Orthorhombic La2Cu4As2P from first principles

La2Cu4As2P was modelled from La2Pd4P3 (I-4m2; itself a constructed crystal) by replacing Pd by Cu, then replacing 66.7% of the P by As in an ordered pattern.

How was it computed?
Structure relaxed by r2SCAN in our DFT code. Also run on that structure: the hybrid HSE06 (our DFT code). Relaxed separately: PBEsol (our DFT code).

Computing times, on virtual CPUs of a shared Intel Xeon server
Method | k-points | One run
r2SCAN (our DFT code) | 5×5×5 | 4.1 min on 2 CPUs
r2SCAN (VASP) | 5×5×5 | not given
PBEsol (our DFT code) | 5×5×5 | 3.6 min on 1 CPU
r2SCAN+SOC (our DFT code) | 5×5×5 | 3.2 min on 6 CPUs
HSE06 (our DFT code) | 5×5×5 | 3.3 min on 12 CPUs
One run is the wall time to compute the 18-atom cell from scratch, at fixed geometry with those k-points, plus any analysis of its bands, orbitals and charges, which differs between methods.

The formation energy's elemental references include orthorhombic P. HSE06 tends to make a metal's bands too wide and its moments too large, so a GGA is often nearer to measurement. The density of states is a broadened average over interpolated bands, and can be 20% or more from the value at the Fermi level itself.

What does the calculation predict?
Property | Method and value
Formation energy (eV/atom) | r2SCAN gives −0.694, PBEsol gives −0.623
Volume per atom (Å³) | r2SCAN gives 19.06, PBEsol gives 18.24
Density of states within 0.4 eV of E_F (states/eV per atom) | r2SCAN gives 0.43, HSE06 gives 0.31, PBEsol gives 0.48

It has no band gap in r2SCAN. It has none in HSE06 either.

What is known of its stability?
At 0 K, the machine-learned potential PET-OMat-S finds a vibration that is very soft or unstable. Its r2SCAN energy of mixing from La2Cu4P3 and La2Cu4As3 in the I-4m2 structure is +15 meV/atom.

Where are the atoms?
{"space_group": "C2221 (No. 20)", "abc_angstrom": [5.828, 20.204, 5.828], "angles": [90, 90, 90], "sites": [["As", "4a", 0.7498, 0, 0], ["As", "4b", 0, 0.174, 0.25], ["P", "4b", 0, 0.3327, 0.25], ["Cu", "4b", 0, 0.0542, 0.25], ["Cu", "4b", 0, 0.4454, 0.25], ["Cu", "8c", 0.2351, 0.2567, 0.0148], ["La", "4b", 0, 0.1202, 0.75], ["La", "4b", 0, 0.6201, 0.25]]}